Relaxed structures from a DFT study of these cases:
- an O vacancy with added N near the interface of amorphous HfO2 on amorphous In3GaZn2O8
- an O vacancy near the interface of amorphous HfO2 on amorphous In3GaZn2O8

They can include metastable forms and reference structures, such as a clean host or a free molecule. Learned potentials proposed many of the starting structures, and made any amorphous part.

A periodic cell (Ga10Hf40In30NO159Zn20, charge -1), relaxed in r2SCAN:
260
Lattice="11 0 0 0 11 0 0 0 26.6804" pbc="T T T"
O 4.291 5.725 0.343
In 1.716 9.257 0.291
N 5.258 10.767 0.367
Zn 5.891 1.552 0.677
Ga 0.811 4.099 0.746
O 3.446 8.22 0.708
O 10.473 5.4 0.9
In 9.613 1.838 0.961
O 0.35 7.818 1.137
O 6.947 5.26 1.446
Zn 6.881 7.375 1.474
O 7.493 9.641 1.517
O 8.83 7.309 1.583
In 9.636 9.387 1.772
O 0.544 2.614 1.892
O 0.715 10.256 1.909
In 1.933 1.006 1.971
Zn 5.588 3.929 2.018
O 1.886 5.066 2.011
In 4.805 9.547 1.988
In 3.625 6.507 2.13
In 8.82 5.248 2.338
Ga 0.688 6.475 2.405
O 9.252 0.411 2.479
O 3.524 2.248 2.47
O 6.389 2.154 2.516
Zn 7.261 0.249 2.599
O 9.122 3.201 2.768
O 5.348 7.633 2.767
O 3.117 10.458 2.961
O 2.075 7.37 3.284
Zn 2.981 3.827 3.362
O 4.604 4.988 3.378
Zn 4.326 1.002 3.741
O 10.481 5.904 3.665
In 1.539 9.289 3.714
O 5.73 10.639 3.677
Zn 7.666 2.506 3.921
O 10.259 9.095 3.89
In 10.961 3.419 3.975
O 0.659 1.33 4.274
O 7.893 5.617 4.261
In 9.949 0.144 4.512
In 5.772 6.484 4.597
In 9.231 7.376 4.665
O 7.984 0.665 4.901
O 1.81 3.933 4.865
O 7.26 8.043 4.903
In 6.611 9.869 5.409
O 3.506 1.325 5.453
O 7.039 3.088 5.673
O 9.775 3.669 5.661
O 3.835 6.877 5.671
O 1.854 9.255 5.772
Ga 8.073 4.648 5.869
In 1.545 1.259 6.205
In 2.593 5.267 6.254
O 6.282 5.479 6.364
O 4.743 9.67 6.442
O 10.679 0.058 6.515
Ga 3.354 8.427 6.535
O 9.889 7.944 6.554
Ga 4.236 0.407 6.869
In 7.632 1.423 6.909
Zn 5.48 3.573 6.873
Zn 0.315 9.185 6.964
O 7.504 10.354 7.23
O 5.568 1.546 7.402
O 3.799 4.199 7.519
O 8.785 5.323 7.471
O 0.992 5.544 7.495
In 10.555 3.99 7.672
O 2.717 0.34 7.89
O 0.838 2.283 7.929
Ga 9.127 7.068 7.938
O 9.053 2.311 8.085
Zn 6.36 6.059 8.163
O 2.848 8.074 8.287
In 10.314 0.577 8.553
O 7.516 7.568 8.749
O 6.324 4.067 8.806
O 0.496 9.755 8.858
Zn 1.453 6.729 8.986
In 7.021 9.696 9.116
Zn 2.136 1.941 9.341
O 10.39 7.021 9.289
Zn 5.407 1.302 9.401
In 2.643 9.814 9.49
In 4.31 4.454 9.563
O 4.953 10.375 9.612
O 7.269 1.17 9.736
O 9.056 10.021 9.746
In 8.002 3.332 9.755
O 10.028 4.232 9.801
O 5.269 6.423 9.818
O 3.988 2.435 9.892
O 2.646 5.64 10.236
Ga 10.51 8.792 10.255
O 10.432 1.201 10.511
O 2.311 0.452 10.732
O 1.323 7.998 10.709
Ga 9.787 5.9 10.779
In 7.002 7.062 10.996
In 3.751 7.204 11.078
O 1.652 2.96 11.189
O 7.991 5.251 11.169
O 6.637 9.093 11.182
In 8.542 0.552 11.266
O 9.153 7.652 11.34
In 10.604 3.03 11.589
O 3.527 9.153 11.609
Ga 5.137 10.127 11.579
Zn 0.765 0.38 11.84
O 8.492 2.683 11.775
In 3.557 1.917 11.93
O 4.057 4.071 12.091
In 2.029 4.789 12.109
O 10.806 9.688 12.075
O 5.426 0.889 12.249
O 10.864 5.236 12.175
O 5.382 6.767 12.533
In 1.354 8.35 12.782
Zn 8.049 4.21 12.905
O 10.814 1.498 13.148
In 9.134 8.786 13.106
O 8.083 10.694 13.065
O 2.574 6.585 13.196
Ga 4.981 5.107 13.261
O 2.604 0.987 13.565
O 5.21 9.849 13.678
O 6.397 4.106 13.806
O 10.717 7.506 13.875
O 1.225 3.92 13.957
Zn 5.868 8.04 13.986
O 7.721 7.691 14.072
Hf 6.356 0.425 14.227
Zn 3.382 10.366 14.335
O 9.206 4.59 14.409
Hf 10.982 5.592 14.378
Zn 9.773 0.704 14.672
Hf 1.177 2.023 14.69
O 2.245 8.772 14.671
O 4.31 5.298 14.997
O 5.202 1.936 15.101
Hf 3.136 6.995 15.346
O 8.072 0.465 15.41
O 0.476 10.933 15.379
Zn 8.291 6.714 15.574
O 10.429 2.417 15.658
O 4.9 7.974 15.676
Hf 5.81 3.909 15.78
O 1.494 5.91 15.833
O 2.458 2.368 16.224
O 10.008 5.96 16.249
O 5.846 10.761 16.172
O 3.114 10.721 16.284
O 7.479 2.829 16.388
Hf 9.266 3.864 16.428
O 6.929 5.475 16.382
Hf 1.367 9.74 16.677
Hf 4.338 1.203 16.853
O 7.653 7.959 17.045
Hf 5.819 8.942 17.203
Hf 7.798 0.943 17.333
O 4.626 3.422 17.344
O 2.5 7.836 17.277
O 10.804 8.301 17.375
O 0.16 4.122 17.579
Hf 0.659 6.429 17.659
O 9.487 10.704 17.666
Hf 2.05 3.33 17.906
O 9.261 2.107 18.225
O 8.64 4.672 18.2
O 5.947 1.289 18.309
Hf 7.087 6.035 18.348
Hf 9.05 8.826 18.34
O 5.315 7.404 18.435
O 4.499 9.917 18.519
O 7.232 10.042 18.52
O 1.302 10.683 18.473
O 3.371 1.877 18.678
O 2.201 5.198 18.717
O 0.916 2.156 19.116
Hf 10.506 0.583 19.224
O 5.976 4.828 19.322
Hf 5.241 3.01 19.447
Hf 10.073 3.701 19.423
Hf 3.613 8.166 19.384
O 10.695 5.889 19.494
O 8.354 7.209 19.489
O 1.502 7.738 19.741
O 10.025 9.499 20
Hf 5.91 10.711 20.039
Hf 2.514 0.692 20.113
O 6.858 2.478 20.469
Hf 1.536 5.794 20.642
O 4.537 1.058 20.73
O 9.841 1.956 20.676
O 8.732 4.536 20.703
O 3.631 6.593 20.667
O 2.729 9.725 20.738
O 5.096 9.051 20.906
O 0.643 0.2 21.011
O 0.489 4.004 21.038
O 4.295 3.698 21.142
Hf 9.303 6.375 21.151
Hf 0.715 9.087 21.204
O 7.348 10.686 21.379
O 2.305 1.942 21.735
O 0.115 6.99 21.875
Hf 7.504 3.531 21.964
Hf 0.302 2.154 22.095
O 8.032 7.641 22.083
Hf 4.393 5.497 22.236
O 6.412 5.236 22.345
O 2.255 5.632 22.534
Hf 3.926 9.13 22.607
Hf 4.16 2.157 22.675
Hf 8.227 9.552 22.663
O 1.989 8.548 22.817
O 10.253 9.391 22.805
O 4.153 0.04 23.104
O 8.841 5.4 23.064
O 6.223 2.39 23.196
O 8.981 2.636 23.175
O 4.864 7.356 23.256
O 4.059 4.051 23.638
O 0.631 0.685 23.742
O 0.478 3.269 23.814
Hf 7.202 6.634 23.783
Hf 1.362 6.866 23.845
O 7.241 8.704 24.229
O 8.685 10.96 24.194
Hf 9.748 4.218 24.498
Hf 7.595 1.686 24.561
O 3.294 1.895 24.632
Hf 10.523 10.246 24.713
O 6.166 0.249 24.796
O 3.785 9.157 24.829
O 10.906 5.935 24.895
O 5.726 5.747 24.985
O 2.817 6.261 25.026
O 0.608 8.507 25.249
Hf 4.139 0.085 25.28
Hf 1.188 1.909 25.286
O 8.021 3.539 25.348
O 8.361 6.288 25.476
Hf 3.902 4.262 25.631
Hf 4.477 7.352 25.63
Hf 7.13 9.893 26.126
O 10.829 0.587 26.209
O 10.574 3.135 26.172
O 9.27 9.158 26.203
O 2.152 3.542 26.287
Zn 6.894 4.803 26.268
Hf 9.982 7.129 26.355
O 2.38 0.297 26.485
O 6.128 8.128 26.511
O 7.868 1.098 26.591
O 5.34 3.263 26.641

A periodic cell (Ga10Hf40In30NO159Zn20, charge -1), relaxed in r2SCAN:
260
Lattice="11 0 0 0 11 0 0 0 26.6804" pbc="T T T"
O 7.964 0.98 0.033
In 1.812 9.173 0.224
O 4.368 5.661 0.348
N 3.806 0.262 0.656
Ga 0.847 4.071 0.744
O 3.572 8.218 0.657
O 10.458 5.443 0.904
In 9.69 1.834 0.979
Zn 4.879 1.866 1.048
O 0.362 7.793 1.13
O 6.778 9.825 1.267
O 7.022 5.413 1.43
Zn 6.865 7.576 1.591
In 9.899 9.374 1.8
O 0.924 10.23 1.839
O 0.631 2.582 1.909
In 2.106 0.976 2.024
O 1.924 5.088 1.952
In 4.72 9.744 2.008
Zn 7.219 0.508 2.078
In 3.696 6.558 2.084
O 8.729 7.606 2.23
Zn 5.862 4.165 2.345
O 9.211 0.271 2.431
O 6.421 2.34 2.376
In 8.858 5.284 2.366
Ga 0.734 6.468 2.426
O 3.619 2.348 2.629
O 9.143 3.186 2.762
O 5.294 7.772 2.828
O 2.13 7.374 3.255
O 3.139 10.509 3.344
Zn 2.993 3.957 3.391
O 4.622 5.114 3.453
O 5.819 10.891 3.589
O 10.523 5.862 3.662
Zn 7.655 2.417 3.908
In 1.625 9.248 3.88
Zn 4.33 1.057 3.968
In 10.965 3.465 3.996
O 10.452 9.173 3.955
O 7.865 5.651 4.248
O 0.65 1.393 4.316
In 9.966 0.18 4.513
In 9.152 7.478 4.496
In 5.732 6.623 4.679
O 8.046 0.737 4.942
O 1.806 4.033 4.866
O 7.209 8.128 4.986
In 6.606 10.011 5.321
O 3.505 1.514 5.601
O 7.008 3.1 5.633
O 9.756 3.701 5.67
Ga 8.047 4.667 5.836
O 3.843 6.925 5.791
O 1.863 9.146 5.95
In 1.52 1.321 6.25
In 2.59 5.303 6.307
O 6.258 5.474 6.345
O 4.732 9.763 6.414
O 10.692 0.075 6.539
O 9.834 7.942 6.451
Ga 3.417 8.463 6.69
Zn 5.45 3.584 6.848
Ga 4.231 0.472 6.947
In 7.632 1.478 6.931
Zn 0.227 9.173 6.968
O 7.472 10.405 7.201
O 5.579 1.593 7.448
O 3.786 4.208 7.544
O 8.723 5.341 7.47
O 0.965 5.593 7.511
In 10.514 4.034 7.68
O 2.678 0.384 7.902
Ga 9.085 7.108 7.865
O 0.821 2.348 7.953
O 9.059 2.337 8.104
Zn 6.451 6.018 8.143
O 3.009 8.094 8.501
In 10.306 0.593 8.569
O 7.505 7.613 8.72
O 6.34 4.036 8.798
O 0.493 9.743 8.873
Zn 1.358 6.71 9.039
In 7.012 9.727 9.086
O 10.32 7.055 9.248
Zn 2.085 2.052 9.394
Zn 5.424 1.34 9.454
In 2.596 9.947 9.488
In 4.347 4.439 9.578
O 4.91 10.417 9.596
O 7.281 1.173 9.747
O 9.052 10.046 9.738
In 8.012 3.346 9.776
O 10.025 4.263 9.808
O 5.342 6.377 9.754
O 3.973 2.441 9.911
O 2.677 5.656 10.201
Ga 10.476 8.793 10.265
O 10.436 1.236 10.52
In 3.768 7.375 10.632
O 1.234 7.901 10.734
O 2.274 0.525 10.765
Ga 9.77 5.93 10.771
In 6.986 7.082 11.017
O 6.564 9.095 11.121
O 1.64 3.024 11.185
O 7.978 5.274 11.165
In 8.556 0.572 11.274
O 9.13 7.678 11.341
In 10.605 3.068 11.632
O 3.455 9.156 11.567
Ga 5.087 10.14 11.568
O 8.494 2.704 11.79
Zn 0.738 0.386 11.87
In 3.543 1.954 11.96
O 4.043 4.089 12.086
In 2.039 4.861 12.077
O 10.805 9.689 12.072
O 5.404 0.899 12.23
O 10.858 5.274 12.163
O 5.25 6.821 12.451
In 1.357 8.336 12.782
Zn 8.083 4.257 12.91
O 8.035 10.665 13.026
In 9.122 8.79 13.126
O 10.783 1.499 13.161
Ga 4.98 5.16 13.213
O 2.261 6.487 13.424
O 2.591 0.992 13.572
O 5.168 9.847 13.634
O 6.402 4.16 13.752
O 1.201 3.894 13.923
O 10.68 7.565 13.927
Zn 5.807 8.026 13.938
O 7.667 7.658 14.013
Hf 6.349 0.4 14.198
Zn 3.366 10.368 14.346
O 9.263 4.625 14.388
Hf 0.068 5.645 14.375
Zn 9.777 0.702 14.703
Hf 1.17 2.037 14.686
O 2.249 8.771 14.685
O 4.327 5.311 14.968
O 5.216 1.936 15.051
O 8.072 0.402 15.39
Hf 3.114 6.963 15.37
O 0.473 10.924 15.37
Zn 8.304 6.719 15.528
O 10.42 2.403 15.678
Hf 5.835 3.903 15.723
O 4.886 7.971 15.655
O 1.519 5.83 15.923
O 5.823 10.74 16.131
O 2.463 2.398 16.209
O 10.027 5.977 16.247
O 7.507 2.804 16.328
O 3.099 10.741 16.29
Hf 9.27 3.889 16.389
O 6.972 5.446 16.352
Hf 1.361 9.727 16.654
Hf 4.346 1.22 16.812
O 7.66 7.942 17.023
Hf 5.819 8.925 17.175
Hf 7.808 0.921 17.307
O 4.694 3.399 17.308
O 2.503 7.828 17.29
O 10.805 8.294 17.38
O 0.123 4.095 17.59
Hf 0.642 6.426 17.68
O 9.496 10.666 17.659
Hf 2.001 3.309 17.904
O 8.625 4.634 18.189
O 5.952 1.259 18.263
O 9.232 2.053 18.256
Hf 7.076 6.006 18.328
Hf 9.044 8.79 18.341
O 5.316 7.362 18.392
O 4.514 9.882 18.508
O 7.241 10.024 18.501
O 1.298 10.66 18.457
O 3.367 1.879 18.649
O 2.198 5.159 18.719
O 0.886 2.119 19.119
Hf 10.493 0.536 19.227
O 5.997 4.785 19.336
Hf 3.616 8.134 19.345
Hf 5.254 2.964 19.404
Hf 10.033 3.659 19.411
O 10.674 5.867 19.488
O 8.341 7.159 19.476
O 1.496 7.694 19.723
O 10.024 9.448 20.02
Hf 5.951 10.689 20.037
Hf 2.525 0.634 20.061
O 6.831 2.336 20.469
Hf 1.546 5.76 20.623
O 3.653 6.569 20.64
O 4.529 0.999 20.689
O 9.807 1.915 20.702
O 8.702 4.458 20.724
O 2.748 9.67 20.71
O 5.144 9.018 20.872
O 0.663 0.152 20.98
O 0.476 4.001 20.995
O 4.314 3.622 21.103
Hf 9.319 6.308 21.131
Hf 0.749 9.047 21.205
O 7.39 10.624 21.389
O 2.312 1.894 21.683
O 0.138 6.948 21.879
Hf 0.323 2.141 22.026
Hf 7.506 3.364 21.973
O 8.11 7.615 22.073
Hf 4.444 5.42 22.163
O 6.457 5.094 22.348
O 2.309 5.55 22.489
Hf 4.163 2.086 22.629
Hf 4.016 9.041 22.583
Hf 8.334 9.536 22.665
O 2.064 8.478 22.806
O 10.346 9.4 22.853
O 8.88 5.362 23.055
O 4.199 10.979 23.062
O 4.994 7.244 23.169
O 6.195 2.229 23.255
O 8.868 2.576 23.315
O 0.363 0.802 23.62
O 4.074 3.985 23.585
Hf 7.238 6.557 23.735
O 0.434 3.298 23.753
Hf 1.422 6.781 23.794
O 7.287 8.641 24.165
O 8.621 10.864 24.343
O 3.162 1.817 24.538
Hf 9.684 4.178 24.516
Hf 10.741 10.238 24.749
Hf 7.492 1.657 24.779
O 4.037 9.05 24.75
O 0.014 5.79 24.872
O 5.793 5.658 24.961
O 2.905 6.238 24.99
Hf 3.935 0.028 25.213
O 6.022 0.158 25.239
Hf 1.111 1.949 25.161
O 0.543 8.284 25.196
O 1.843 10.61 25.349
O 8.474 6.266 25.43
O 8.031 3.488 25.505
Hf 3.898 4.255 25.562
Hf 4.615 7.29 25.609
Hf 7.348 9.758 25.969
O 10.817 0.685 26.23
O 10.615 3.205 26.185
Hf 10.143 7.03 26.218
O 2.19 3.469 26.278
Zn 6.791 4.692 26.345
O 9.35 9.104 26.342
O 5.338 3.131 26.356
O 6.315 7.994 26.41

A periodic cell (Ga10Hf40In30NO159Zn20, charge +1), relaxed in r2SCAN:
260
Lattice="11 0 0 0 11 0 0 0 26.6804" pbc="T T T"
O 7.904 1.003 0.109
N 5.065 0.194 0.236
O 4.406 5.681 0.338
In 1.711 9.22 0.265
Ga 0.926 4.108 0.727
O 3.488 8.247 0.687
O 10.552 5.398 0.918
In 9.658 1.895 0.988
Zn 5.095 2.011 1.027
O 0.42 7.786 1.135
O 7.026 5.361 1.524
Zn 6.952 7.435 1.543
O 7.459 9.626 1.475
O 8.901 7.348 1.611
In 9.662 9.387 1.843
In 4.952 9.529 1.812
O 0.615 2.655 1.913
O 0.728 10.222 1.904
In 1.875 0.985 2.014
O 1.998 5.079 1.968
In 3.709 6.52 2.104
Zn 7.273 0.479 2.174
O 3.596 2.204 2.347
In 8.937 5.27 2.368
Ga 0.777 6.463 2.422
O 9.271 0.41 2.485
O 6.42 2.333 2.509
Zn 5.984 4.171 2.578
O 9.165 3.202 2.774
O 5.386 7.663 2.776
O 3.203 10.434 2.794
Zn 3.067 3.814 3.297
O 2.161 7.368 3.275
O 5.84 10.739 3.419
O 4.612 5.064 3.509
O 10.562 5.915 3.683
In 1.615 9.284 3.688
Zn 4.307 0.878 3.754
O 10.315 9.09 3.907
Zn 7.762 2.432 3.975
In 0.025 3.403 3.999
O 0.734 1.271 4.226
O 7.933 5.639 4.254
In 9.971 0.133 4.522
In 5.782 6.633 4.69
In 9.279 7.381 4.692
O 1.894 3.948 4.787
O 7.321 8.13 4.816
O 8.025 0.706 4.941
In 6.661 9.978 5.253
O 3.525 1.332 5.405
O 9.814 3.654 5.643
O 7.067 3.112 5.679
O 3.851 6.935 5.678
O 1.881 9.335 5.738
Ga 8.107 4.661 5.865
In 1.574 1.184 6.21
In 2.63 5.283 6.22
O 4.767 9.728 6.258
O 6.337 5.537 6.364
O 10.694 0.065 6.507
Ga 3.378 8.496 6.518
O 9.922 7.96 6.566
Ga 4.283 0.429 6.843
Zn 5.514 3.612 6.87
In 7.635 1.434 6.974
Zn 0.35 9.193 6.968
O 7.448 10.358 7.173
O 5.568 1.593 7.392
O 8.846 5.33 7.445
O 3.837 4.248 7.5
O 1.026 5.554 7.459
In 10.598 3.994 7.671
O 2.763 0.319 7.851
O 0.879 2.275 7.907
Ga 9.159 7.069 7.946
O 9.097 2.338 8.08
Zn 6.367 6.081 8.177
O 2.854 8.119 8.251
In 10.341 0.595 8.556
O 7.547 7.569 8.744
O 6.343 4.097 8.794
O 0.52 9.777 8.852
Zn 1.478 6.741 8.966
In 7.037 9.689 9.074
O 10.429 7.035 9.287
Zn 5.41 1.319 9.4
Zn 2.14 1.972 9.353
In 2.661 9.831 9.498
In 4.32 4.475 9.559
O 4.972 10.386 9.574
O 7.286 1.198 9.67
In 8.026 3.372 9.742
O 9.069 10.038 9.709
O 10.057 4.256 9.796
O 5.276 6.446 9.817
O 3.995 2.457 9.885
O 2.651 5.659 10.232
Ga 10.527 8.812 10.251
O 10.44 1.21 10.515
O 2.317 0.476 10.723
O 1.35 8.023 10.711
Ga 9.809 5.922 10.781
In 7.014 7.079 10.999
In 3.754 7.222 11.081
In 8.53 0.569 11.229
O 1.656 2.976 11.189
O 8.011 5.273 11.159
O 6.656 9.112 11.155
O 9.172 7.676 11.33
Ga 5.156 10.142 11.547
In 10.606 3.042 11.584
O 3.551 9.177 11.592
Zn 0.773 0.397 11.846
O 8.492 2.698 11.751
In 3.563 1.931 11.932
O 4.053 4.087 12.088
In 2.029 4.805 12.11
O 10.814 9.703 12.075
O 5.437 0.898 12.222
O 10.869 5.252 12.185
O 5.383 6.778 12.528
In 1.339 8.351 12.792
Zn 8.057 4.221 12.889
O 8.075 10.718 13.031
In 9.13 8.81 13.099
O 10.813 1.525 13.152
O 2.571 6.598 13.217
Ga 4.989 5.116 13.252
O 2.597 1.005 13.569
O 5.202 9.865 13.678
O 6.402 4.102 13.78
O 10.702 7.514 13.889
O 1.22 3.94 13.966
Zn 5.859 8.055 13.974
O 7.714 7.714 14.065
Hf 6.359 0.423 14.207
Zn 3.373 10.374 14.333
O 9.186 4.613 14.416
Hf 10.966 5.597 14.386
Zn 9.755 0.741 14.656
Hf 1.169 2.044 14.693
O 2.226 8.776 14.696
O 4.319 5.295 14.996
O 5.187 1.931 15.075
Hf 3.128 6.974 15.342
O 8.072 0.412 15.397
O 0.459 10.959 15.375
Zn 8.274 6.711 15.551
O 10.409 2.441 15.675
Hf 5.82 3.887 15.748
O 4.88 7.978 15.66
O 1.471 5.917 15.86
O 2.441 2.408 16.242
O 5.844 10.772 16.185
O 9.98 5.952 16.281
O 3.091 10.741 16.29
O 7.479 2.783 16.372
Hf 9.226 3.878 16.438
O 6.97 5.423 16.38
Hf 1.339 9.743 16.638
Hf 4.332 1.22 16.835
O 7.62 7.925 17.047
Hf 5.797 8.932 17.189
Hf 7.774 0.897 17.316
O 4.695 3.395 17.344
O 2.51 7.825 17.312
O 10.789 8.285 17.366
O 0.088 4.098 17.629
Hf 0.616 6.415 17.674
O 9.472 10.666 17.66
Hf 1.961 3.302 17.936
O 5.932 1.264 18.325
O 9.196 2.041 18.316
O 8.582 4.617 18.256
Hf 7.043 6.011 18.349
Hf 9.024 8.79 18.323
O 5.279 7.367 18.402
O 4.468 9.883 18.524
O 7.213 10.012 18.508
O 1.266 10.652 18.463
O 3.342 1.889 18.672
O 2.154 5.173 18.728
O 0.85 2.099 19.145
Hf 10.448 0.531 19.251
Hf 3.546 8.116 19.286
Hf 5.226 2.99 19.428
O 5.955 4.818 19.388
Hf 9.999 3.653 19.465
O 10.63 5.854 19.535
O 8.307 7.173 19.499
O 1.422 7.695 19.722
Hf 2.493 0.612 20.034
O 9.989 9.46 19.993
Hf 5.905 10.691 20.025
O 6.771 2.401 20.561
Hf 1.488 5.769 20.646
O 3.584 6.591 20.645
O 4.495 0.996 20.713
O 2.717 9.647 20.702
O 9.797 1.919 20.788
O 8.702 4.459 20.819
O 5.13 9.03 20.912
O 0.638 0.14 20.999
O 0.503 3.967 21.023
O 4.239 3.658 21.118
Hf 9.256 6.341 21.149
Hf 0.677 9.044 21.182
O 7.36 10.685 21.355
O 2.308 1.861 21.668
O 0.06 6.982 21.907
Hf 0.363 2.115 22.047
Hf 7.457 3.411 22.052
O 7.998 7.635 22.112
Hf 4.374 5.46 22.16
O 6.391 5.139 22.406
O 2.248 5.631 22.54
Hf 3.916 9.073 22.523
Hf 4.142 2.106 22.606
Hf 8.122 9.564 22.697
O 1.94 8.548 22.796
O 10.122 9.459 22.819
O 8.84 5.393 23.133
O 4.311 10.954 23.118
O 4.797 7.321 23.242
O 6.113 2.259 23.346
O 8.692 2.65 23.532
O 4.025 4.032 23.598
O 0.544 0.665 23.723
O 0.345 3.234 23.775
Hf 7.228 6.582 23.766
Hf 1.365 6.869 23.835
O 7.136 8.643 24.283
O 3.083 1.788 24.424
O 8.391 10.897 24.396
Hf 9.702 4.219 24.585
Hf 10.417 10.28 24.701
O 3.639 9.113 24.816
O 10.935 5.913 24.911
Hf 7.304 1.945 25.002
O 5.747 5.78 24.987
O 2.819 6.264 25.07
Hf 3.846 0.062 25.172
Hf 1.101 1.926 25.248
O 0.559 8.533 25.226
O 8.37 6.337 25.519
O 5.872 0.196 25.579
Hf 3.955 4.292 25.561
Hf 4.478 7.37 25.577
O 8.124 3.609 25.773
O 5.495 3.044 26.087
Hf 7.377 9.775 26.09
O 10.739 0.628 26.184
O 10.668 3.182 26.209
O 9.324 9.128 26.247
O 2.26 3.467 26.268
Zn 6.852 4.948 26.367
Hf 10.058 7.098 26.371
O 2.254 0.289 26.459
O 6.03 8.272 26.615
